Relaxed surfaces of P2Te2O9 (Cc)

Miller indices refer to the conventional cell with roughly a = 5.4 Å, b = 13.7 Å, c = 9.6 Å, beta = 103.7°. A slab's termination, or an adsorbate's site, needn't be the most stable one. Unless it was free, the lattice is the bulk crystal's, which may come from another functional.

A (111) slab (54 O, 12 P and 12 Te atoms), relaxed in r2SCAN+rVV10 with the first 30 atoms held:
78
Lattice="7.2962 0 0 2.7847 11.6125 0 0 0 26.2501" pbc="T T F"
O 5.707 8.851 11.019
O 8.88 8.625 11.123
O 8.426 11.1 11.076
O 5.429 11.331 11.229
O 5.384 2.663 11.506
O 1.75 2.446 11.61
Te 8.557 6.681 11.658
Te 0.89 0.63 11.977
P 8.846 9.916 11.966
O 3.135 4.479 12.137
O 7.959 4.651 12.301
P 1.855 3.703 12.496
O 6.913 7.121 12.515
O 2.921 10.249 12.572
P 5.427 2.232 12.985
O 4.409 7.287 13.046
Te 5.961 8.685 13.067
O 7.822 9.709 13.1
O 4.221 1.317 13.269
O 6.745 1.5 13.268
O 1.811 0.455 13.635
O 1.978 7.034 13.623
O 5.341 3.462 13.915
O 1.904 3.239 13.966
P 3.399 7.109 14.196
Te 2.859 1.539 14.812
O 3.748 5.821 14.965
O 6.467 8.07 15.022
O 6.922 5.596 15.069
O 3.47 8.301 15.174
O 7.836 2.454 7.28
O 3.896 11.549 7.378
O 7.562 5.66 7.538
O 3.427 5.606 7.746
Te 3.374 9.463 7.834
P 0.91 1.267 8.115
O 4.802 7.776 8.09
Te 2.575 3.665 8.212
O 8.879 10.253 8.293
P 3.714 6.82 8.622
O 2.484 7.832 8.609
O 2.228 1.681 8.862
P 7.364 5.317 8.944
O 6.454 10.361 9.15
Te 5.333 0.063 9.217
O 7.132 0.986 9.269
O 6.124 4.422 9.265
O 1.338 4.417 9.457
O 3.988 10.007 9.619
O 3.813 3.516 9.667
O 7.327 6.455 10.008
O 3.932 6.349 10.068
P 5.428 10.14 10.254
Te 4.863 4.586 10.863
O 6.253 11.24 15.518
O 9.9 10.977 15.588
Te 6.665 3.746 15.775
Te 8.98 9.125 15.939
O 1.161 1.431 16.002
P 6.83 6.884 15.966
P 7.21 0.646 16.42
O 6.008 1.546 16.415
O 2.468 4.024 16.542
O 8.265 7.222 16.5
O 5.01 4.051 16.669
O 5.056 9.527 16.941
P 6.218 10.632 16.918
Te 3.732 5.46 16.968
O 5.82 6.715 17.052
O 7.561 10.019 17.268
O 7.498 4.278 17.537
O 2.616 9.029 17.618
O 0.127 0.132 17.92
P 1.67 3.857 17.984
O 5.65 11.497 18.064
Te 3.959 10.212 18.395
O 1.733 2.528 18.583
O 2.397 5.028 18.692

A (010) slab (36 O, 8 P and 8 Te atoms), relaxed in r2SCAN+rVV10:
52
Lattice="5.3464 0 0 2.2541 9.2107 0 0 0 28.7683" pbc="T T F"
O 2.309 8.18 6.999
O 1.431 4.589 8.209
P 2.315 8.392 8.438
Te 1.541 1.922 8.465
O 5.392 0.811 8.768
O 3.595 7.899 9.184
O 6.444 7.906 9.263
O 2.814 0.933 9.415
P 1.12 4.568 9.659
O 1.025 2.952 9.992
O 5.117 5.131 10.145
Te 4.968 8.512 10.539
O 2.211 5.088 10.623
Te 3.81 4.056 11.423
O 1.286 0.51 11.506
O 4.109 0.53 11.609
O 2.302 7.658 12.216
P 0.047 0.001 12.264
O 3.967 5.638 12.465
O 5.432 3.368 12.58
O 2.593 3.23 12.922
P 1.259 3.765 13.496
O 1.357 5.3 13.567
O 0.123 0.423 13.743
Te 2.968 6.522 13.843
O 4.819 7.728 13.9
Te 4.515 1.917 14.925
O 1.019 3.123 14.868
O 3.923 5.028 15.026
O 2.904 0.694 15.202
P 5.06 8.37 15.272
O 6.393 7.836 15.846
O 3.886 7.973 16.188
O 5.513 1.032 16.303
P 3.848 4.606 16.504
O 3.848 3.053 16.553
O 2.563 5.136 17.159
O 5.086 5.116 17.263
Te 2.264 8.661 17.346
O 3.757 0.483 18.145
Te 1.168 3.907 18.23
O 1.317 0.525 18.623
O 4.825 7.557 18.777
P 4.92 9.174 19.11
O 6.615 5.539 19.354
O 2.643 3.3 19.505
O 5.142 3.293 19.584
O 3.846 5.416 20.001
P 3.861 3.787 20.331
Te 5.341 6.527 20.303
O 5.232 9.194 20.559
O 3.855 3.574 21.769

A (13-1) slab (72 O, 16 P and 16 Te atoms), relaxed in r2SCAN+rVV10 with the first 45 atoms held:
104
Lattice="9.716 0 0 2.5525 10.1926 0 0 0 28.4134" pbc="T T F"
O 7.914 5.086 11.748
O 4.15 10.041 11.803
P 9.968 7.669 12.013
Te 7.942 0.756 12.14
O 5.632 7.049 12.058
O 10.89 8.868 12.31
O 7.306 2.732 12.378
O 9.725 3.502 12.42
O 8.541 8.052 12.456
O 6.568 10.169 12.563
P 8.256 3.91 12.67
O 10.49 6.429 12.752
P 2.548 0.272 12.94
O 2.481 4.352 12.857
O 2.396 1.787 13.172
Te 3.935 3.169 13.242
O 5.112 4.921 13.23
O 6.488 0.507 13.358
P 5.11 6.454 13.373
O 3.683 6.937 13.704
O 9.119 0.942 13.882
Te 7.902 9.291 13.948
O 8.104 4.311 14.15
O 4.758 9.681 14.213
O 6.032 6.885 14.532
Te 3.044 8.56 14.767
O 9.616 8.867 15.124
O 3.299 3.629 15.178
O 4.781 0.637 15.434
P 9.117 1.257 15.389
Te 9.643 4.537 15.516
O 10.039 2.456 15.686
O 7.69 1.64 15.832
O 9.008 6.513 15.754
O 11.426 7.283 15.795
O 5.718 3.757 15.939
P 9.958 7.69 16.046
O 9.639 0.017 16.128
O 4.183 8.132 16.233
P 4.249 4.052 16.316
O 4.097 5.567 16.548
Te 5.636 6.95 16.618
O 6.813 8.702 16.606
P 4.259 0.042 16.749
O 8.19 4.287 16.734
O 8.552 3.262 7.327
O 6.812 1.134 8.191
Te 8.966 1.144 8.153
O 2.288 6.572 8.535
O 3.909 3.237 8.714
P 8.321 3.801 8.722
Te 8.937 6.983 8.923
O 8.439 9.035 8.862
O 1.008 0.595 8.977
O 6.906 4.245 9.041
O 9.292 4.953 9.116
O 4.828 6.489 9.227
P 6.728 0.049 9.286
O 10.833 9.862 9.323
O 8.771 2.495 9.58
P 3.302 6.769 9.598
O 7.29 6.875 9.822
Te 4.748 9.677 9.931
O 3.415 1.091 10.016
P 3.454 2.667 9.98
O 3.301 8.265 10.102
O 1.974 3.063 10.409
O 9.996 7.365 10.459
Te 6.063 5.522 10.567
O 6.369 0.506 10.694
O 3.107 5.861 10.854
O 4.338 3.109 11.197
Te 1.412 4.709 11.357
O 2.881 0.53 17.135
O 10.728 4.735 17.283
Te 7.048 2.899 17.353
O 9.822 8.135 17.53
O 3.859 3.256 17.562
O 5.293 0.508 17.878
Te 2.038 2.169 18.226
O 8.756 2.478 18.47
O 6.301 4.519 18.451
O 5.059 7.383 18.61
P 10.729 5.011 18.804
O 8.042 0.158 19.045
O 7.51 7.089 19.011
O 1.808 6.268 19.093
Te 11.054 8.364 19.1
O 0.777 0.904 19.209
O 9.263 5.183 19.303
P 8.997 1.351 19.54
O 1.615 3.767 19.483
O 6.263 9.316 19.536
O 3.289 1.72 19.648
P 6.178 7.797 19.58
Te 4.921 0.81 19.79
O 5.94 2.543 19.899
P 5.825 4.144 19.893
O 9.708 8.029 20.283
O 4.557 4.674 20.363
Te 8.198 6.199 20.614
O 7.099 4.598 20.763
O 8.771 1.695 20.941
O 6.223 7.25 20.999

A (001) slab (72 O, 16 P and 16 Te atoms), relaxed in r2SCAN+rVV10 with the first 54 atoms held:
104
Lattice="7.2962 0 0 3.3785 9.9493 0 0 0 32.6814" pbc="T T F"
Te 2.076 2.495 11.735
Te 7.413 7.47 11.735
O 1.154 1.073 12.606
O 6.492 6.048 12.606
O 8.512 3.892 12.952
O 6.553 8.867 12.952
O 6.041 1.889 13.067
O 4.878 4.106 13.061
O 4.082 6.864 13.067
O 10.216 9.081 13.061
O 3.517 2.001 13.212
O 8.854 6.976 13.212
P 4.834 2.671 13.62
P 2.876 7.645 13.62
Te 7.403 0.8 14.183
Te 5.444 5.775 14.183
P 8.407 3.955 14.489
P 6.448 8.929 14.489
O 7.126 4.712 14.886
O 5.168 9.686 14.886
O 1.061 2.506 15.016
O 6.398 7.481 15.016
O 2.303 4.686 15.122
O 7.64 9.661 15.122
O 4.921 2.683 15.162
O 2.962 7.657 15.162
Te 3.664 1.459 16.341
Te 9.001 6.433 16.341
O 5.307 1.047 17.211
O 3.348 6.021 17.211
O 3.34 3.067 17.557
O 8.678 8.041 17.557
O 0.515 0.726 17.666
O 6.514 3.287 17.672
O 5.853 5.701 17.666
O 4.555 8.261 17.672
O 2.946 0.114 17.817
O 8.284 5.089 17.817
P 6.863 4.681 18.225
P 4.904 9.656 18.225
Te 6.26 1.561 18.788
Te 4.301 6.536 18.788
P 3.375 3.184 19.095
P 8.712 8.159 19.095
O 3.795 4.611 19.491
O 9.132 9.586 19.491
O 4.398 2.158 19.621
O 2.44 7.133 19.621
O 2.004 2.906 19.727
O 7.341 7.881 19.727
O 6.792 4.631 19.767
O 4.833 9.605 19.767
Te 8.546 4.592 20.946
Te 6.587 9.567 20.946
O 9.705 9.046 6.934
Te 2.708 3.58 7.511
O 4.368 4.26 7.936
O 3.547 1.764 8.055
O 1.987 5.473 8.05
O 7.433 1.418 8.286
O 5.254 6.411 8.543
O 6.658 3.755 8.636
O 7.185 8.074 8.606
O 4.855 8.906 8.598
Te 10.143 9.344 8.611
O 1.724 3.179 9.099
P 5.818 7.773 9.074
P 7.53 2.639 9.192
P 3.993 1.449 9.527
P 2.079 6.019 9.51
O 5.068 0.376 9.565
O 9.814 7.49 9.564
Te 5.123 4.747 9.673
O 4.483 2.772 10.183
O 3.203 5.209 10.237
O 8.088 5.817 10.322
O 2.823 0.963 10.421
O 5.698 7.618 10.64
O 7.441 2.408 10.687
O 7.689 3.133 21.825
O 5.674 8.181 21.87
O 6.124 1.083 21.996
O 5.229 3.941 22.136
O 2.498 1.072 22.279
O 7.734 5.866 22.32
O 4.171 6.219 22.324
O 8.103 8.964 22.259
O 2.74 4.116 22.358
O 3.277 8.842 22.535
P 4.092 4.757 22.708
P 9.302 9.704 22.874
Te 6.472 2.62 23.231
Te 4.762 7.933 23.511
P 2.219 1.134 23.785
P 7.59 5.855 23.86
O 0.835 1.755 24.073
O 5.809 0.132 24.299
O 7.115 4.461 24.337
O 4.111 4.643 24.31
O 6.662 6.974 24.268
O 5.613 9.638 24.333
O 3.216 2.049 24.533
O 9.016 5.967 24.538
Te 2.399 4.034 25.038

A (111) slab (90 O, 20 P and 20 Te atoms), relaxed in r2SCAN+rVV10 with the first 51 atoms held:
130
Lattice="7.2962 0 0 2.7847 11.6125 0 0 0 34.1417" pbc="T T F"
O 4.221 1.317 13.269
O 6.745 1.5 13.268
O 1.811 0.455 13.635
O 1.978 7.034 13.623
O 5.341 3.462 13.915
O 1.904 3.239 13.966
P 3.399 7.109 14.196
Te 2.859 1.539 14.812
O 3.748 5.821 14.965
O 6.467 8.07 15.022
O 6.922 5.596 15.069
O 3.47 8.301 15.174
O 6.209 11.246 15.452
Te 6.598 3.652 15.604
O 9.872 11.029 15.555
P 6.887 6.887 15.912
Te 9.012 9.213 15.923
O 1.176 1.449 16.083
O 6 1.621 16.247
P 7.192 0.674 16.442
O 4.955 4.091 16.461
O 8.258 7.22 16.518
P 6.253 10.815 16.931
O 2.45 4.257 16.992
Te 4.002 5.656 17.013
O 5.863 6.68 17.046
O 5.047 9.9 17.214
O 7.571 10.083 17.214
O 7.316 4.004 17.569
O 2.637 9.038 17.581
O 7.242 0.209 17.912
O 3.382 0.432 17.861
P 1.44 4.079 18.141
Te 3.685 10.122 18.757
O 1.789 2.792 18.911
O 4.963 2.566 19.015
O 4.508 5.041 18.967
O 1.511 5.272 19.12
O 4.251 8.216 19.398
Te 4.639 0.622 19.549
O 7.913 7.999 19.501
P 4.928 3.857 19.858
Te 7.053 6.183 19.868
O 9.299 10.032 20.029
O 6.826 10.204 20.193
O 2.996 1.062 20.406
P 8.018 9.257 20.388
O 6.299 4.19 20.463
O 0.492 1.228 20.937
P 4.294 7.785 20.877
Te 2.043 2.626 20.958
O 0.587 2.433 7.263
O 3.876 11.512 7.344
O 7.556 5.68 7.513
O 3.399 5.528 7.692
Te 3.339 9.411 7.802
O 4.779 7.698 8.02
P 0.889 1.216 8.1
Te 2.557 3.567 8.175
O 8.853 10.187 8.242
P 3.689 6.752 8.548
O 2.46 7.759 8.561
O 2.203 1.622 8.872
P 7.354 5.272 8.897
O 6.425 10.277 9.145
O 7.089 0.956 9.213
O 6.097 4.374 9.168
Te 8.065 11.606 9.163
O 1.315 4.361 9.403
O 3.955 9.923 9.577
O 3.786 3.463 9.66
O 3.915 6.284 10.005
O 7.279 6.356 10.024
P 5.384 10.06 10.245
Te 4.869 4.577 10.767
O 5.655 8.777 11.021
O 8.407 11.154 11.001
O 8.785 8.667 11.051
O 5.352 11.259 11.192
O 5.413 2.643 11.491
O 1.755 2.469 11.617
Te 8.526 6.63 11.635
P 8.812 9.901 11.936
Te 0.878 0.689 12
O 3.161 4.493 12.131
O 7.986 4.68 12.308
P 1.896 3.729 12.51
O 6.92 7.12 12.528
O 2.887 10.256 12.49
P 5.421 2.243 12.978
O 4.415 7.285 13.042
O 7.772 9.803 13.044
Te 5.932 8.653 13.101
O 3.894 3.654 20.981
O 3.081 6.849 21.116
O 5.607 7.008 21.121
O 5.344 0.971 21.476
O 7.996 6 21.518
O 8.05 8.784 21.847
O 4.213 8.964 21.838
P 6.766 0.988 22.062
Te 1.748 7.141 22.666
O 9.862 11.254 22.745
O 2.583 2.027 22.887
O 6.812 2.105 23.115
O 5.741 11.169 23.064
O 2.421 5.261 23.419
O 5.933 4.954 23.489
Te 5.05 3.061 23.832
Te 5.529 9.307 23.754
P 2.871 0.876 23.899
O 7.344 6.991 23.889
P 6.098 6.22 24.327
O 4.304 1.2 24.446
O 4.913 7.152 24.376
O 8.593 9.562 24.416
O 3.864 9.634 24.628
O 1.112 3.555 24.733
P 2.322 4.612 24.79
Te 9.844 11.03 24.798
O 1.831 0.755 24.965
O 3.632 3.924 25.143
O 6.001 2.981 25.502
O 6.375 9.822 25.505
O 6.332 5.692 25.821
P 7.863 9.392 25.888
O 1.781 5.429 25.979
Te 7.365 4.145 26.262
O 7.941 8.071 26.497
O 8.631 10.566 26.559

A (13-1) slab (108 O, 24 P and 24 Te atoms), relaxed in r2SCAN+rVV10 with the first 51 atoms held:
156
Lattice="9.716 0 0 2.5525 10.1926 0 0 0 35.1651" pbc="T T F"
O 6.032 6.885 14.532
Te 3.044 8.56 14.767
O 9.616 8.867 15.124
O 3.299 3.629 15.178
O 4.781 0.637 15.434
P 9.117 1.257 15.389
Te 9.643 4.537 15.516
O 10.039 2.456 15.686
O 7.69 1.64 15.832
O 9.008 6.513 15.754
O 11.426 7.283 15.795
O 5.718 3.757 15.939
P 9.958 7.69 16.046
O 9.639 0.017 16.128
O 4.183 8.132 16.233
P 4.249 4.052 16.316
O 4.097 5.567 16.548
Te 5.636 6.95 16.618
O 6.813 8.702 16.606
P 4.259 0.042 16.749
O 8.19 4.287 16.734
O 2.832 0.525 17.08
Te 7.051 2.879 17.324
O 10.821 4.722 17.258
O 9.806 8.092 17.525
O 3.907 3.269 17.588
O 5.181 0.473 17.907
Te 2.193 2.148 18.143
O 8.765 2.454 18.5
O 5.001 7.41 18.554
O 6.483 4.417 18.81
P 10.818 5.038 18.764
Te 11.345 8.317 18.891
O 8.157 0.101 19.13
O 2.025 6.237 19.062
O 0.86 0.87 19.171
O 9.392 5.421 19.207
O 7.419 7.538 19.315
P 9.107 1.278 19.422
O 1.625 3.797 19.504
O 3.332 1.72 19.609
P 5.951 7.833 19.692
O 5.799 9.348 19.924
Te 4.786 0.538 19.994
O 5.963 2.29 19.982
P 5.96 3.822 20.125
O 9.892 8.068 20.11
O 4.534 4.306 20.456
O 2.806 8.503 20.633
Te 8.753 6.66 20.7
O 8.955 1.68 20.901
O 8.694 3.244 7.342
Te 8.971 1.127 8.137
O 6.822 1.107 8.2
O 2.25 6.626 8.613
P 8.416 3.789 8.734
O 1.06 0.607 8.883
O 4.097 3.47 8.875
O 6.989 4.244 8.97
Te 9.034 6.981 9.006
O 8.489 9.018 8.959
O 9.382 4.918 9.183
O 4.825 6.55 9.168
P 6.76 0.059 9.337
O 10.866 9.885 9.379
O 8.799 2.463 9.587
P 3.327 6.827 9.615
O 3.497 1.166 9.841
O 7.304 6.848 9.759
Te 4.809 9.727 9.857
P 3.562 2.718 10.013
O 3.364 8.316 10.123
O 2.069 3.102 10.425
Te 6.056 5.508 10.462
O 10.014 7.293 10.59
O 6.381 0.576 10.715
O 3.187 5.897 10.876
O 4.402 3.001 11.309
Te 1.524 4.728 11.396
O 1.67 0.012 11.663
O 7.826 5.081 11.67
O 5.691 6.979 12.002
Te 7.926 0.827 12.204
P 9.968 7.665 12.159
O 9.697 3.513 12.338
O 10.886 8.869 12.34
O 7.297 2.745 12.415
O 8.52 8.076 12.446
O 6.598 10.154 12.525
P 8.254 3.964 12.626
P 2.602 0.31 12.905
O 2.559 4.324 12.912
O 10.453 6.437 12.874
O 2.445 1.789 13.229
O 5.155 4.907 13.215
Te 4.038 3.141 13.304
O 6.461 0.523 13.376
P 5.141 6.439 13.354
O 3.718 6.96 13.641
O 9.124 0.941 13.871
Te 7.893 9.301 14.005
O 8.118 4.39 14.098
O 4.74 9.635 14.086
O 5.612 7.044 20.957
O 6.884 4.246 21.281
Te 3.9 5.931 21.572
O 4.089 0.998 21.867
O 10.469 6.247 21.906
P 2.803 8.832 22.139
O 8.152 8.176 22.215
Te 0.774 1.912 22.31
O 3.724 10.042 22.412
O 11.09 9.188 22.541
O 6.483 1.016 22.593
O 2.567 4.672 22.609
O 9.869 3.922 22.651
P 10.825 5.098 22.86
O 3.365 7.601 22.874
P 5.047 1.345 23.042
O 5.052 5.488 23.019
O 4.928 2.89 23.255
O 8.982 1.664 23.426
Te 6.437 4.223 23.411
O 7.721 6.056 23.445
P 7.616 7.575 23.527
O 6.229 8.05 23.913
Te 7.868 0.243 24.049
O 1.84 2.039 24.061
O 4.64 0.581 24.284
O 10.708 5.603 24.334
O 8.639 8.115 24.658
Te 5.376 9.672 25.015
O 7.082 1.875 25.136
O 12.128 9.988 25.164
O 5.881 4.7 25.39
P 1.834 2.35 25.578
O 2.62 3.618 25.841
O 8.34 4.436 25.771
Te 2.162 5.724 25.93
O 11.393 7.712 25.923
O 4.119 8.446 26.027
O 10.078 2.523 26.052
O 2.433 1.11 26.263
P 7.008 5.143 26.341
O 7.078 6.661 26.296
P 2.625 8.937 26.32
O 6.637 9.26 26.43
P 6.617 1.501 26.585
Te 8.282 8.364 26.553
O 9.298 10.097 26.589
O 5.346 2.026 27.053
O 10.518 5.35 27.087
Te 9.01 3.533 27.373
O 7.886 1.948 27.456
O 2.405 9.403 27.685
O 7.063 4.6 27.764

A (010) slab (54 O, 12 P and 12 Te atoms), relaxed in r2SCAN+rVV10 with the first 36 atoms held:
78
Lattice="5.3464 0 0 2.2541 9.2107 0 0 0 35.5572" pbc="T T F"
P 1.235 3.739 13.472
O 1.332 5.277 13.547
O 0.135 0.411 13.773
Te 2.947 6.493 13.835
O 4.792 7.712 13.919
O 0.992 3.106 14.849
Te 4.493 1.888 14.933
O 3.935 5.017 14.995
O 2.878 0.671 15.221
P 5.036 8.345 15.296
O 6.365 7.818 15.873
O 3.862 7.948 16.21
O 5.479 1.017 16.311
P 3.794 4.608 16.466
O 3.815 3.067 16.551
O 2.475 5.168 17.033
O 4.964 5.161 17.302
Te 2.256 8.651 17.386
Te 1.129 4.046 18.171
O 3.837 0.556 18.255
O 1.348 0.562 18.524
O 4.942 7.672 19.006
P 2.667 0.003 19.091
O 6.606 5.622 19.246
O 2.735 3.343 19.347
O 5.238 3.213 19.684
P 3.909 3.739 20.261
O 4.006 5.277 20.336
O 2.808 0.411 20.562
Te 5.62 6.493 20.624
O 2.119 7.712 20.708
O 3.665 3.106 21.638
Te 1.82 1.888 21.722
O 1.262 5.017 21.784
O 0.205 0.671 22.01
P 2.362 8.345 22.085
O 2.308 8.133 7.034
O 1.408 4.553 8.193
Te 1.541 1.895 8.476
P 2.315 8.364 8.47
O 5.392 0.787 8.78
O 3.597 7.881 9.22
O 6.443 7.889 9.3
O 2.815 0.917 9.438
P 6.45 4.548 9.644
O 1.019 2.934 9.993
O 5.1 5.11 10.129
O 2.195 5.081 10.6
Te 4.967 8.504 10.572
Te 3.79 4.039 11.404
O 1.281 0.507 11.527
O 4.104 0.533 11.645
O 2.292 7.656 12.227
P 2.299 9.209 12.29
O 3.945 5.623 12.446
O 5.406 3.343 12.56
O 2.571 3.209 12.902
O 3.698 7.815 22.655
O 6.533 7.949 22.997
O 2.818 1.017 23.111
O 1.165 3.051 23.33
P 1.172 4.603 23.267
O 5.231 5.138 23.912
O 2.408 5.112 24.03
Te 4.917 8.644 24.153
O 1.068 0.475 24.957
Te 3.84 3.898 24.985
O 3.973 0.504 25.428
O 2.146 7.539 25.564
P 7.577 9.154 25.913
O 3.942 5.523 26.119
O 2.47 3.276 26.337
O 5.316 3.283 26.257
O 6.519 5.392 26.777
P 1.188 3.759 27.087
Te 2.669 6.5 27.081
O 2.535 9.159 27.364
O 1.181 3.528 28.524
